Relaxed structures from a DFT study of these cases:
- a Si vacancy with added 2 H near the interface of SiO2 on 4H-SiC(11-20)
- a Si vacancy near the interface of SiO2 on 4H-SiC(11-20)

They can include metastable forms and reference structures, such as a clean host or a free molecule. Learned potentials proposed many of the starting structures, and made any amorphous part.

A periodic cell (C80H4O57Si105, charge -3, net moment 1 μB), relaxed in r2SCAN:
246
Lattice="10.6618 0 0 0 10.0772 0 0.455 0.5969 26.1351" pbc="T T T"
C 8.1 2.107 0.506
Si 2.803 0.145 0.613
C 2.823 2.07 0.568
C 4.549 7.07 0.647
C 6.416 9.512 0.607
Si 8.117 0.203 0.708
Si 4.568 5.181 0.713
C 10.046 7.215 0.724
Si 6.341 7.616 0.657
C 1.082 9.506 0.742
Si 1.017 2.626 0.758
Si 6.326 2.717 0.76
C 0.93 4.523 0.759
C 6.335 4.59 0.798
Si 9.916 5.344 0.772
Si 1.171 7.662 0.88
Si 9.016 2.722 2.133
Si 5.445 0.142 2.16
Si 0.124 0.164 2.22
C 0.116 2.048 2.244
C 5.458 2.03 2.24
Si 3.692 2.66 2.181
C 3.68 4.545 2.222
C 9.024 4.614 2.244
C 7.267 7.1 2.206
Si 3.716 7.705 2.247
Si 9.044 7.763 2.229
C 3.671 9.609 2.18
C 9.012 9.651 2.213
Si 1.907 5.154 2.282
Si 7.245 5.215 2.301
C 1.979 7.025 2.355
Si 2.797 0.16 3.747
C 2.788 2.052 3.722
C 8.128 2.08 3.699
C 1.024 9.602 3.748
C 6.353 9.608 3.709
Si 8.125 0.188 3.757
Si 1.006 2.673 3.792
Si 6.346 2.675 3.78
C 1.013 4.555 3.799
C 6.344 4.565 3.793
Si 4.573 5.191 3.78
Si 9.905 5.205 3.797
C 4.608 7.092 3.76
C 9.912 7.108 3.764
Si 1.033 7.711 3.822
Si 6.377 7.724 3.765
Si 0.128 0.162 5.312
Si 5.461 0.16 5.289
C 0.122 2.052 5.308
C 5.458 2.052 5.297
Si 3.679 2.676 5.294
Si 9.01 2.689 5.293
C 3.682 4.566 5.297
C 9.013 4.574 5.298
Si 1.907 5.194 5.341
Si 7.238 5.198 5.336
C 1.918 7.092 5.332
C 7.249 7.096 5.294
Si 3.696 7.716 5.312
Si 9.021 7.726 5.318
C 3.684 9.605 5.276
C 9.009 9.617 5.282
Si 2.792 0.162 6.842
Si 8.125 0.167 6.847
C 2.787 2.055 6.816
C 8.12 2.059 6.817
C 6.347 4.569 6.847
C 4.58 7.093 6.828
C 9.91 7.098 6.832
C 1.015 9.609 6.835
C 6.347 9.607 6.817
Si 1.008 2.683 6.871
Si 6.345 2.681 6.86
C 1.016 4.569 6.851
Si 4.572 5.196 6.859
Si 9.902 5.199 6.857
Si 1.022 7.719 6.875
Si 6.357 7.717 6.852
C 9.026 4.577 8.349
C 5.449 2.056 8.375
C 10.783 2.061 8.391
Si 3.673 2.684 8.382
Si 9.005 2.696 8.398
C 3.669 4.57 8.365
Si 1.894 5.197 8.421
Si 7.252 5.192 8.409
C 1.911 7.098 8.386
C 7.248 7.094 8.367
Si 3.686 7.717 8.384
Si 9.025 7.715 8.399
C 3.678 9.607 8.362
C 9.011 9.605 8.363
Si 5.455 10.241 8.385
Si 10.783 10.247 8.401
C 8.11 2.039 9.902
C 2.781 2.055 9.892
Si 6.35 2.693 9.94
C 1.019 4.575 9.938
C 6.33 4.575 9.906
Si 4.58 5.191 9.921
C 4.585 7.091 9.884
C 9.917 7.094 9.908
Si 1.018 7.72 9.946
Si 6.362 7.714 9.925
C 1.006 9.618 9.923
C 6.338 9.604 9.904
Si 2.782 10.243 9.924
Si 8.116 10.245 9.921
Si 1 2.7 9.97
Si 9.885 5.184 9.985
C 8.941 4.54 11.332
Si 3.668 2.692 11.439
C 3.703 4.567 11.427
C 1.933 7.105 11.445
C 7.266 7.095 11.433
Si 3.696 7.706 11.428
C 3.678 9.599 11.442
C 8.998 9.615 11.44
C 5.445 2.064 11.467
C 10.767 2.091 11.505
Si 8.999 2.758 11.473
Si 1.899 5.201 11.527
Si 7.29 5.181 11.475
Si 9.047 7.697 11.472
Si 5.44 10.254 11.458
Si 10.771 10.272 11.487
C 2.734 2.032 12.904
C 4.643 7.034 12.894
C 8.085 2.047 12.994
Si 6.345 2.7 13.037
C 6.363 4.571 13.024
Si 4.592 5.146 13
C 9.954 7.279 13.015
Si 1.066 7.712 13.009
Si 6.386 7.728 12.953
C 1.004 9.62 13.004
C 6.302 9.626 12.982
Si 2.76 10.246 12.983
Si 8.087 10.238 12.987
Si 1.005 2.82 13.063
C 1.224 4.622 13.063
Si 3.562 2.613 14.42
Si 8.968 2.795 14.447
Si 3.845 7.681 14.387
Si 7.322 5.276 14.519
C 2.076 7.215 14.528
C 7.252 7.163 14.501
Si 9.02 7.679 14.541
C 3.725 9.527 14.468
C 8.978 9.56 14.472
Si 10.685 10.24 14.495
C 5.356 2.046 14.563
C 10.725 2.054 14.563
C 3.731 4.506 14.602
C 8.937 4.576 14.604
Si 1.958 5.312 14.558
Si 5.449 10.23 14.573
H 8.493 9.978 15.362
H 2.888 2.088 15.625
O 4.729 7.289 15.748
O 0.962 5.084 15.828
O 3.048 9.499 15.794
O 6.184 9.467 15.844
O 5.523 2.723 15.866
O 6.361 5.12 15.888
Si 9.99 5.286 15.856
O 9.696 6.929 15.88
Si 6.28 7.81 15.939
Si 1.771 8.422 15.915
O 0.552 9.485 15.862
O 8.511 2.238 15.995
O 0.388 2.426 15.98
Si 4.983 4.302 15.96
Si 9.732 2.808 16.912
O 9.697 4.408 17.267
O 1.677 7.651 17.342
O 4.32 4.575 17.427
O 6.897 7.51 17.442
O 9.752 2.043 18.336
Si 1.733 7.789 18.923
Si 7.145 8.151 18.894
Si 4.55 4.236 18.957
O 8.597 8.889 18.984
O 5.848 9.104 19.177
O 4.131 2.719 19.279
O 3.323 7.97 19.253
O 6.104 4.371 19.376
O 0.645 8.92 19.378
O 3.599 10.373 19.671
O 1.384 6.473 19.824
Si 9.329 2.112 19.867
O 3.681 5.188 19.92
Si 4.392 9.006 19.86
Si 9.837 9.22 19.988
O 7.772 2.465 20.106
Si 3.315 1.743 20.233
O 1.745 2.097 20.224
O 7.173 7.12 20.15
O 9.685 0.668 20.479
Si 6.89 3.705 20.617
O 10.145 3.198 20.75
Si 2.431 5.696 20.787
Si 0.973 3.01 21.307
O 7.755 4.875 21.31
O 9.725 8.402 21.38
O 4.61 8.644 21.427
O 1.66 4.458 21.475
Si 7.173 6.354 21.565
O 3.731 1.795 21.796
O 5.854 3.236 21.753
O 3.021 6.609 22.002
O 5.657 6.337 22.16
Si 4.413 7.353 22.375
Si 5.019 2.214 22.653
O 8.104 6.997 22.726
O 1.018 2.287 22.774
Si 8.986 8.346 22.802
O 5.9 0.917 22.983
O 7.989 9.572 23.124
Si 7.194 0.655 23.916
O 8.081 2.018 23.917
O 4.41 7.868 23.906
O 4.548 2.907 24.024
O 10.045 3.761 24.039
O 10.128 8.272 23.956
Si 0.864 3.12 24.15
O 2.231 4.007 24.327
O 7.597 4.553 24.421
Si 8.646 3.293 24.742
Si 3.643 3.656 25.116
Si 3.963 8.336 25.375
Si 10.299 8.969 25.399
O 6.475 10.464 25.371
O 4.317 5.089 25.518
Si 7.766 5.786 25.495
O 7.444 7.41 25.452
O 0.964 9.946 25.511
O 3.869 9.977 25.466
O 9.145 10.106 25.513
O 0.764 2.439 25.619
H 6.018 2.882 25.724
O 9.378 5.649 25.659
O 2.469 7.735 25.689
H 1.913 5.518 26.026

A periodic cell (C80H4O57Si105, charge -3, net moment 1 μB), relaxed in r2SCAN:
246
Lattice="10.6618 0 0 0 10.0772 0 0.455 0.5969 26.1351" pbc="T T T"
C 8.092 2.111 0.52
Si 2.797 0.148 0.63
C 2.812 2.072 0.584
C 6.41 9.514 0.622
Si 8.111 0.206 0.722
Si 4.559 5.182 0.731
C 4.542 7.072 0.663
C 10.04 7.218 0.734
Si 6.334 7.618 0.671
Si 1.006 2.626 0.769
Si 6.318 2.719 0.775
C 0.921 4.524 0.775
C 6.325 4.592 0.815
Si 9.908 5.346 0.788
C 1.078 9.508 0.76
Si 1.165 7.663 0.895
Si 9.009 2.724 2.147
Si 5.439 0.143 2.176
Si 0.118 0.164 2.236
Si 3.684 2.661 2.197
C 3.672 4.545 2.24
C 7.26 7.101 2.219
Si 9.038 7.764 2.242
C 3.665 9.61 2.196
C 9.006 9.652 2.226
C 0.108 2.049 2.256
C 5.449 2.031 2.254
C 9.016 4.615 2.259
Si 1.898 5.154 2.3
Si 7.237 5.217 2.318
Si 3.709 7.705 2.264
C 1.971 7.025 2.371
C 2.781 2.051 3.738
C 8.121 2.08 3.711
C 6.348 9.608 3.723
Si 2.791 0.159 3.764
Si 8.119 0.187 3.771
Si 0.999 2.673 3.807
Si 6.338 2.674 3.794
C 1.004 4.554 3.819
C 6.335 4.565 3.809
Si 4.564 5.19 3.8
Si 9.896 5.205 3.813
C 4.601 7.091 3.776
C 9.905 7.108 3.777
Si 1.026 7.71 3.838
Si 6.37 7.723 3.78
C 1.018 9.601 3.764
Si 0.123 0.16 5.329
Si 5.455 0.158 5.304
C 0.117 2.051 5.323
C 5.451 2.05 5.31
Si 3.672 2.675 5.311
Si 9.004 2.688 5.303
C 3.671 4.565 5.319
C 9.004 4.573 5.313
C 1.911 7.09 5.349
C 7.242 7.095 5.307
Si 3.688 7.714 5.33
Si 9.015 7.725 5.332
C 3.679 9.604 5.292
C 9.004 9.616 5.295
Si 1.896 5.193 5.365
Si 7.228 5.197 5.353
C 2.782 2.052 6.833
C 8.115 2.057 6.821
C 4.574 7.09 6.845
C 9.903 7.096 6.844
C 6.344 9.604 6.83
Si 2.788 0.158 6.859
Si 8.122 0.164 6.86
Si 1.003 2.68 6.889
Si 6.339 2.678 6.872
C 1.003 4.567 6.88
C 6.333 4.566 6.862
Si 4.559 5.194 6.883
Si 9.888 5.199 6.874
Si 1.016 7.715 6.893
Si 6.351 7.715 6.867
C 1.012 9.606 6.851
C 5.446 2.052 8.386
C 10.781 2.058 8.41
Si 3.67 2.678 8.398
Si 9 2.693 8.398
C 3.653 4.564 8.395
C 9.005 4.576 8.364
Si 7.226 5.191 8.428
C 1.906 7.093 8.405
C 7.24 7.091 8.379
Si 3.68 7.712 8.402
Si 9.02 7.713 8.414
C 3.678 9.602 8.377
C 9.01 9.601 8.373
Si 5.455 10.236 8.4
Si 10.782 10.239 8.42
Si 1.881 5.196 8.457
C 2.786 2.05 9.911
C 8.107 2.035 9.884
Si 6.349 2.689 9.948
C 6.294 4.572 9.932
C 4.578 7.084 9.903
C 9.915 7.096 9.914
Si 6.365 7.709 9.943
C 1.014 9.608 9.939
C 6.341 9.599 9.915
Si 2.787 10.233 9.942
Si 8.121 10.243 9.932
Si 1.005 2.689 9.989
C 0.994 4.569 9.984
Si 4.531 5.191 9.965
Si 9.865 5.192 9.991
Si 1.012 7.709 9.967
C 8.94 4.522 11.337
Si 9.008 2.742 11.433
C 7.288 7.093 11.433
Si 3.692 7.692 11.448
C 9.005 9.633 11.444
C 5.457 2.059 11.478
C 10.793 2.078 11.524
Si 3.681 2.682 11.455
C 3.612 4.562 11.509
Si 7.292 5.183 11.473
C 1.918 7.086 11.48
Si 9.083 7.702 11.517
C 3.688 9.586 11.457
Si 5.456 10.244 11.472
Si 10.78 10.256 11.505
Si 1.786 5.196 11.618
C 2.797 2.015 12.924
C 4.673 7.038 12.896
C 8.14 2.11 12.965
Si 6.386 2.705 13.034
C 6.359 4.568 12.993
Si 4.624 5.158 13.003
C 9.973 7.229 12.993
Si 1.024 7.734 13.021
Si 6.431 7.715 12.96
C 1.036 9.628 13.023
C 6.343 9.632 12.989
Si 2.788 10.226 13.002
Si 8.133 10.279 13.008
Si 1.064 2.658 13.119
C 1.05 4.533 13.335
C 10.316 4.581 14.055
Si 9.129 3.086 14.254
Si 3.628 2.592 14.439
Si 3.887 7.688 14.387
Si 7.395 5.175 14.51
C 7.312 7.111 14.49
C 2.118 7.213 14.524
Si 9.071 7.691 14.464
C 3.767 9.529 14.484
C 8.984 9.57 14.501
Si 10.698 10.205 14.527
C 5.417 2.031 14.575
C 10.775 1.965 14.579
C 3.824 4.488 14.604
Si 5.5 10.212 14.582
Si 2.147 5.32 14.7
H 8.508 10.006 15.387
H 2.932 2.098 15.643
Si 10.363 5.398 15.738
O 4.774 7.262 15.737
O 8.535 2.603 15.779
O 9.822 6.945 15.789
O 6.233 9.427 15.841
O 3.088 9.499 15.808
O 5.563 2.698 15.889
O 6.436 5.09 15.909
Si 6.337 7.764 15.924
Si 1.819 8.413 15.926
O 0.58 9.444 15.886
O 0.413 2.414 15.981
Si 5.059 4.283 15.98
O 1.309 5.188 16.095
Si 9.741 2.944 16.79
O 9.715 4.56 17.003
O 4.374 4.567 17.432
O 6.93 7.475 17.441
O 1.744 7.653 17.357
O 9.595 2.26 18.244
Si 1.77 7.784 18.934
Si 7.174 8.126 18.886
Si 4.582 4.242 18.968
O 8.623 8.871 18.966
O 5.881 9.083 19.179
O 4.133 2.737 19.299
O 3.352 7.973 19.291
O 6.135 4.359 19.398
O 0.674 8.909 19.371
O 3.654 10.383 19.674
Si 9.32 2.183 19.806
O 1.411 6.469 19.835
O 3.725 5.218 19.917
Si 4.43 9.008 19.875
Si 9.864 9.245 19.95
O 7.208 7.101 20.148
Si 3.329 1.742 20.243
O 1.754 2.074 20.225
O 7.774 2.455 20.185
O 9.748 0.725 20.316
O 10.177 3.241 20.688
Si 6.892 3.706 20.663
Si 2.47 5.699 20.791
Si 0.985 3.014 21.289
O 7.767 4.873 21.347
O 9.738 8.509 21.385
O 4.644 8.656 21.446
O 1.711 4.444 21.462
Si 7.203 6.362 21.576
O 3.725 1.796 21.811
O 5.833 3.259 21.785
O 3.054 6.609 22.011
O 5.693 6.36 22.185
Si 4.438 7.365 22.391
Si 5.006 2.22 22.675
O 8.155 7.018 22.71
O 0.991 2.306 22.765
Si 9.002 8.386 22.802
O 5.895 0.927 22.998
O 7.981 9.584 23.14
Si 7.186 0.666 23.934
O 8.073 2.028 23.931
O 4.413 7.876 23.923
O 4.534 2.904 24.047
O 10.14 8.299 23.959
O 10.034 3.771 24.05
Si 0.852 3.128 24.152
O 2.222 4.01 24.333
O 7.587 4.561 24.435
Si 8.638 3.303 24.758
Si 3.629 3.66 25.134
Si 3.958 8.34 25.391
Si 10.297 8.977 25.412
O 6.468 10.471 25.387
O 4.305 5.092 25.536
Si 7.756 5.79 25.512
O 7.434 7.413 25.462
O 0.961 9.953 25.529
O 3.863 9.98 25.483
O 9.14 10.111 25.526
O 0.756 2.445 25.622
H 6.01 2.887 25.738
O 9.368 5.652 25.676
O 2.464 7.739 25.702
H 1.905 5.521 26.044

A periodic cell (C80H4O57Si105, charge -2), relaxed in r2SCAN:
246
Lattice="10.6618 0 0 0 10.0772 0 0.455 0.5969 26.1351" pbc="T T T"
C 8.106 2.109 0.519
Si 2.809 0.148 0.623
C 2.829 2.071 0.579
C 6.422 9.514 0.617
Si 8.123 0.205 0.717
Si 4.574 5.183 0.723
C 4.555 7.072 0.659
C 10.053 7.216 0.737
Si 6.347 7.618 0.666
Si 1.023 2.626 0.766
Si 6.333 2.719 0.771
C 0.936 4.524 0.772
C 6.34 4.591 0.812
Si 9.923 5.345 0.785
C 1.089 9.507 0.753
Si 1.178 7.663 0.89
Si 9.023 2.723 2.142
Si 5.452 0.143 2.169
Si 0.13 0.164 2.228
Si 3.7 2.661 2.189
C 3.688 4.545 2.235
C 7.274 7.101 2.219
Si 9.051 7.764 2.239
C 3.678 9.61 2.192
C 9.018 9.652 2.226
C 0.123 2.049 2.255
C 5.465 2.032 2.253
C 9.031 4.614 2.261
Si 1.914 5.155 2.29
Si 7.252 5.217 2.312
Si 3.723 7.706 2.256
C 1.986 7.026 2.368
C 2.796 2.052 3.734
C 8.136 2.08 3.714
C 6.361 9.608 3.723
Si 2.804 0.16 3.755
Si 8.132 0.187 3.766
Si 1.014 2.673 3.799
Si 6.354 2.675 3.789
C 1.02 4.555 3.812
C 6.352 4.565 3.808
Si 4.581 5.191 3.788
Si 9.913 5.205 3.81
C 4.615 7.092 3.773
C 9.919 7.108 3.781
Si 1.04 7.711 3.831
Si 6.384 7.724 3.774
C 1.031 9.602 3.76
Si 0.136 0.16 5.318
Si 5.468 0.159 5.297
C 0.13 2.051 5.319
C 5.466 2.052 5.311
Si 3.687 2.676 5.3
Si 9.018 2.686 5.3
C 3.691 4.566 5.311
C 9.022 4.572 5.32
Si 1.915 5.194 5.347
Si 7.246 5.198 5.345
C 1.926 7.091 5.345
C 7.257 7.096 5.309
Si 3.704 7.716 5.32
Si 9.029 7.724 5.33
C 3.692 9.605 5.289
C 9.017 9.616 5.297
Si 2.8 0.161 6.847
C 2.796 2.055 6.827
C 8.129 2.056 6.83
C 4.589 7.093 6.841
C 1.023 9.608 6.847
C 6.355 9.606 6.832
Si 8.133 0.162 6.856
Si 1.017 2.68 6.873
Si 6.352 2.679 6.866
C 1.026 4.567 6.863
C 6.357 4.568 6.863
Si 4.582 5.197 6.864
Si 9.912 5.197 6.872
C 9.918 7.095 6.854
Si 1.031 7.718 6.882
Si 6.366 7.717 6.861
C 5.457 2.055 8.389
C 10.789 2.058 8.4
Si 3.681 2.682 8.385
Si 9.011 2.685 8.401
C 3.685 4.57 8.379
C 9.032 4.571 8.38
Si 1.909 5.199 8.418
Si 7.258 5.193 8.417
C 1.92 7.097 8.4
C 7.256 7.092 8.384
Si 3.696 7.718 8.391
Si 9.034 7.709 8.416
C 3.686 9.607 8.375
C 9.02 9.598 8.379
Si 5.464 10.238 8.393
Si 10.79 10.242 8.405
C 8.112 2.023 9.904
C 2.786 2.056 9.899
Si 6.354 2.687 9.945
C 1.032 4.572 9.94
C 6.353 4.573 9.929
Si 4.593 5.197 9.926
C 4.596 7.093 9.9
C 9.926 7.086 9.939
Si 6.375 7.711 9.939
C 1.012 9.617 9.932
C 6.345 9.601 9.921
Si 2.788 10.242 9.928
Si 8.124 10.228 9.93
Si 1.008 2.692 9.965
Si 9.906 5.179 9.994
Si 1.027 7.723 9.952
Si 3.67 2.695 11.438
C 8.951 4.495 11.358
C 3.71 4.57 11.437
Si 3.702 7.716 11.438
C 5.444 2.068 11.477
C 10.769 2.08 11.505
Si 8.994 2.71 11.464
Si 1.92 5.224 11.489
Si 7.289 5.18 11.5
C 1.938 7.117 11.459
C 7.282 7.091 11.459
Si 9.068 7.688 11.514
C 3.681 9.608 11.454
C 9.007 9.608 11.463
Si 5.444 10.256 11.465
Si 10.779 10.262 11.491
C 2.732 2.049 12.909
C 4.645 7.044 12.907
C 8.075 2.048 12.988
Si 6.333 2.704 13.042
Si 0.999 2.797 13.049
C 1.26 4.624 13.04
C 6.355 4.578 13.034
Si 4.588 5.161 13.004
Si 1.062 7.725 13.029
Si 6.388 7.741 12.965
C 1.008 9.633 13.015
C 6.302 9.635 12.993
Si 8.085 10.239 13
Si 2.761 10.252 12.99
C 9.974 7.245 13.072
Si 3.558 2.62 14.431
Si 8.963 2.808 14.411
Si 3.853 7.699 14.401
Si 7.28 5.316 14.518
C 2.084 7.233 14.543
C 7.249 7.189 14.517
C 3.725 9.543 14.478
C 8.97 9.589 14.495
Si 10.682 10.251 14.503
C 5.349 2.058 14.569
C 10.711 2.076 14.559
C 3.72 4.516 14.601
C 8.925 4.623 14.563
Si 1.972 5.349 14.571
Si 9.021 7.711 14.553
Si 5.448 10.243 14.583
H 8.485 10.011 15.383
H 2.873 2.098 15.63
O 0.938 5.096 15.797
Si 9.982 5.344 15.847
O 4.735 7.302 15.758
O 3.055 9.514 15.805
O 5.498 2.729 15.876
O 6.362 5.107 15.89
O 9.684 6.967 15.906
Si 1.777 8.441 15.937
O 0.559 9.507 15.867
O 6.183 9.492 15.857
O 8.475 2.326 15.956
O 0.357 2.457 15.97
Si 4.969 4.309 15.979
Si 6.28 7.838 15.963
Si 9.701 2.846 16.902
O 9.644 4.453 17.217
O 1.675 7.656 17.35
O 4.314 4.592 17.437
O 6.903 7.521 17.45
O 9.712 2.093 18.32
Si 1.738 7.798 18.937
Si 7.15 8.158 18.912
Si 4.547 4.248 18.974
O 8.603 8.894 18.986
O 5.852 9.109 19.182
O 4.111 2.735 19.281
O 3.328 7.985 19.25
O 6.105 4.37 19.376
O 0.647 8.928 19.377
O 3.61 10.386 19.672
O 1.388 6.48 19.832
Si 9.322 2.132 19.868
O 3.688 5.213 19.927
Si 4.396 9.016 19.87
Si 9.842 9.229 19.993
O 7.766 2.47 20.117
Si 3.311 1.749 20.243
O 1.739 2.095 20.231
O 7.179 7.121 20.157
O 9.697 0.686 20.452
Si 6.884 3.711 20.629
O 10.15 3.216 20.739
Si 2.435 5.706 20.801
Si 0.972 3.015 21.312
O 7.753 4.88 21.315
O 9.729 8.426 21.39
O 4.611 8.65 21.434
O 1.669 4.46 21.476
Si 7.177 6.359 21.577
O 3.729 1.801 21.805
O 5.844 3.244 21.758
O 3.022 6.619 22.014
O 5.661 6.346 22.167
Si 4.416 7.361 22.386
Si 5.018 2.217 22.663
O 8.114 7.003 22.73
O 1.011 2.294 22.778
Si 8.992 8.355 22.813
O 5.904 0.923 22.989
O 7.992 9.577 23.136
Si 7.195 0.661 23.926
O 8.084 2.022 23.929
O 4.417 7.874 23.916
O 4.553 2.908 24.036
O 10.134 8.275 23.966
O 10.048 3.767 24.051
Si 0.866 3.123 24.159
O 2.235 4.007 24.336
O 7.6 4.556 24.433
Si 8.65 3.297 24.752
Si 3.647 3.659 25.125
Si 3.969 8.339 25.385
Si 10.306 8.97 25.409
O 6.479 10.468 25.383
O 4.321 5.091 25.531
Si 7.771 5.788 25.507
O 7.451 7.412 25.464
O 0.973 9.945 25.523
O 3.876 9.979 25.478
O 9.153 10.108 25.526
O 0.768 2.44 25.629
H 6.022 2.882 25.737
O 9.382 5.648 25.677
O 2.477 7.735 25.702
H 1.918 5.519 26.038

A periodic cell (C80H4O57Si105, charge -2), relaxed in r2SCAN:
246
Lattice="10.6618 0 0 0 10.0772 0 0.455 0.5969 26.1351" pbc="T T T"
C 8.098 2.107 0.524
Si 2.804 0.146 0.634
C 2.821 2.07 0.593
C 6.417 9.511 0.629
Si 8.118 0.203 0.724
Si 4.569 5.181 0.731
C 4.55 7.069 0.663
C 10.046 7.214 0.73
Si 6.343 7.614 0.667
Si 1.016 2.626 0.785
Si 6.325 2.716 0.777
C 0.93 4.522 0.785
C 6.335 4.588 0.819
Si 9.918 5.343 0.791
C 1.085 9.505 0.763
Si 1.172 7.66 0.892
Si 9.016 2.719 2.149
Si 5.447 0.137 2.179
Si 0.125 0.16 2.237
Si 3.693 2.658 2.199
C 3.682 4.542 2.244
C 7.268 7.096 2.22
Si 9.046 7.76 2.238
C 3.673 9.605 2.2
C 9.013 9.647 2.23
C 0.115 2.044 2.268
C 5.458 2.026 2.259
C 9.024 4.611 2.266
Si 1.908 5.151 2.302
Si 7.246 5.212 2.318
Si 3.717 7.701 2.262
C 1.979 7.022 2.371
C 2.79 2.046 3.743
C 8.129 2.074 3.718
C 6.356 9.602 3.729
Si 2.799 0.154 3.762
Si 8.127 0.181 3.771
Si 1.008 2.667 3.81
Si 6.347 2.668 3.794
C 1.014 4.549 3.822
C 6.345 4.559 3.814
Si 4.574 5.185 3.797
Si 9.906 5.199 3.816
C 4.609 7.086 3.777
C 9.913 7.101 3.779
Si 1.034 7.705 3.835
Si 6.378 7.718 3.777
C 1.026 9.595 3.767
Si 0.131 0.153 5.325
Si 5.463 0.15 5.302
C 0.124 2.043 5.329
C 5.459 2.043 5.315
Si 3.68 2.668 5.309
Si 9.012 2.678 5.305
C 3.683 4.558 5.32
C 9.014 4.564 5.324
C 1.92 7.083 5.349
C 7.251 7.087 5.31
Si 3.697 7.708 5.324
Si 9.023 7.716 5.329
C 3.687 9.597 5.295
C 9.012 9.608 5.299
Si 1.907 5.186 5.359
Si 7.238 5.19 5.351
C 2.79 2.045 6.836
C 8.122 2.045 6.831
C 4.583 7.083 6.844
C 9.912 7.085 6.848
C 6.35 9.595 6.834
Si 1.011 2.671 6.884
Si 6.346 2.668 6.87
C 1.016 4.558 6.876
C 6.346 4.557 6.868
Si 4.572 5.187 6.875
Si 9.9 5.187 6.879
Si 1.025 7.708 6.885
Si 6.36 7.706 6.862
C 1.019 9.598 6.852
Si 2.795 10.228 6.853
Si 8.128 10.23 6.857
C 5.452 2.043 8.392
C 10.785 2.048 8.41
Si 3.676 2.671 8.394
Si 9.005 2.673 8.402
C 3.671 4.558 8.392
C 9.018 4.557 8.383
Si 1.896 5.188 8.437
Si 7.243 5.18 8.423
C 1.917 7.086 8.401
C 7.249 7.08 8.382
Si 3.691 7.706 8.393
Si 9.028 7.697 8.408
C 3.683 9.596 8.379
C 9.016 9.586 8.376
Si 5.461 10.226 8.394
Si 10.787 10.232 8.409
C 2.783 2.044 9.91
C 8.114 2.013 9.909
Si 6.351 2.673 9.946
C 6.326 4.559 9.936
Si 4.568 5.183 9.945
C 4.589 7.08 9.902
C 9.926 7.067 9.914
Si 1.02 7.707 9.948
Si 6.372 7.698 9.936
C 1.011 9.605 9.935
C 6.345 9.589 9.92
Si 2.785 10.23 9.931
Si 8.13 10.21 9.932
Si 1.004 2.683 9.979
C 1.02 4.561 9.964
Si 9.885 5.162 9.999
C 8.965 4.519 11.399
C 7.288 7.072 11.444
Si 3.697 7.697 11.436
C 5.437 2.056 11.479
C 10.775 2.077 11.524
Si 3.663 2.681 11.45
Si 9.005 2.732 11.451
C 3.676 4.56 11.477
Si 1.869 5.209 11.547
Si 7.302 5.165 11.482
C 1.926 7.103 11.462
Si 9.091 7.624 11.507
C 3.679 9.592 11.456
C 9.022 9.562 11.453
Si 5.441 10.239 11.461
Si 10.779 10.254 11.495
C 2.737 2.041 12.927
C 8.067 2.015 12.935
C 4.661 7.026 12.895
Si 6.398 7.718 12.946
Si 6.339 2.684 13.031
C 6.395 4.561 13.043
Si 4.623 5.147 13.006
Si 1.063 7.741 13.018
C 1.016 9.623 13.018
C 6.308 9.611 12.983
Si 2.767 10.243 12.994
Si 8.089 10.211 12.956
Si 1.008 2.796 13.088
C 1.139 4.653 13.147
C 9.984 7.108 13.052
Si 3.591 2.586 14.439
Si 8.94 2.61 14.398
Si 10.363 5.582 14.444
Si 3.874 7.695 14.383
C 2.124 7.201 14.514
C 7.279 7.168 14.497
Si 9.039 7.777 14.47
C 3.736 9.535 14.479
C 8.978 9.611 14.458
Si 10.707 10.224 14.517
C 5.384 2.031 14.571
C 10.734 2.037 14.574
C 3.806 4.475 14.614
Si 2.121 5.282 14.605
Si 7.276 5.302 14.551
Si 5.467 10.218 14.579
C 8.914 4.452 14.867
H 8.482 10.002 15.348
O 9.908 6.904 15.538
O 0.889 5.055 15.625
H 2.909 2.09 15.653
O 4.757 7.282 15.734
O 3.053 9.477 15.797
O 6.21 9.464 15.845
O 8.458 2.045 15.906
O 5.567 2.7 15.873
O 6.383 5.103 15.918
Si 6.302 7.812 15.944
Si 1.779 8.378 15.922
O 0.567 9.46 15.874
O 0.308 2.446 15.994
Si 5.017 4.266 15.999
O 9.078 4.439 16.367
Si 9.571 2.934 16.736
O 1.724 7.579 17.327
O 4.341 4.545 17.445
O 6.908 7.485 17.428
O 9.635 2.769 18.319
Si 1.766 7.725 18.912
Si 7.149 8.128 18.884
O 8.605 8.849 18.939
Si 4.574 4.204 18.983
O 3.35 7.94 19.246
O 5.856 9.087 19.161
O 4.116 2.697 19.283
O 0.663 8.845 19.326
O 6.135 4.311 19.376
O 3.594 10.351 19.664
Si 9.341 2.294 19.812
O 1.428 6.421 19.835
O 3.739 5.182 19.942
Si 4.401 8.991 19.857
Si 9.867 9.274 19.872
O 9.814 0.786 20.005
O 7.175 7.087 20.123
Si 3.307 1.716 20.242
O 1.738 2.079 20.246
O 7.785 2.444 20.213
Si 6.883 3.694 20.668
Si 2.483 5.672 20.815
O 10.165 3.216 20.85
O 7.755 4.873 21.332
Si 1.006 2.994 21.356
O 4.628 8.646 21.424
O 9.731 8.692 21.373
O 1.73 4.427 21.507
Si 7.214 6.37 21.564
O 3.727 1.769 21.801
O 5.816 3.257 21.782
O 3.071 6.598 22.017
O 5.722 6.383 22.209
Si 4.448 7.368 22.394
O 8.224 7.036 22.635
Si 4.994 2.213 22.675
O 1.046 2.268 22.818
Si 9.015 8.432 22.781
O 5.884 0.926 23.007
O 7.951 9.574 23.167
Si 7.171 0.67 23.947
O 8.067 2.026 23.935
O 4.418 7.891 23.919
O 10.152 8.325 23.938
O 4.517 2.901 24.042
O 10.045 3.749 24.052
Si 0.863 3.113 24.184
O 2.216 4.018 24.365
O 7.599 4.561 24.433
Si 8.644 3.297 24.757
Si 3.633 3.66 25.142
Si 3.964 8.342 25.391
Si 10.306 8.979 25.403
O 6.464 10.481 25.404
O 4.316 5.089 25.539
Si 7.767 5.784 25.516
O 7.446 7.406 25.46
O 0.971 9.952 25.532
O 3.869 9.981 25.488
O 9.148 10.11 25.53
O 0.756 2.437 25.653
H 6.013 2.888 25.74
O 9.379 5.639 25.681
O 2.472 7.735 25.703
H 1.914 5.516 26.053
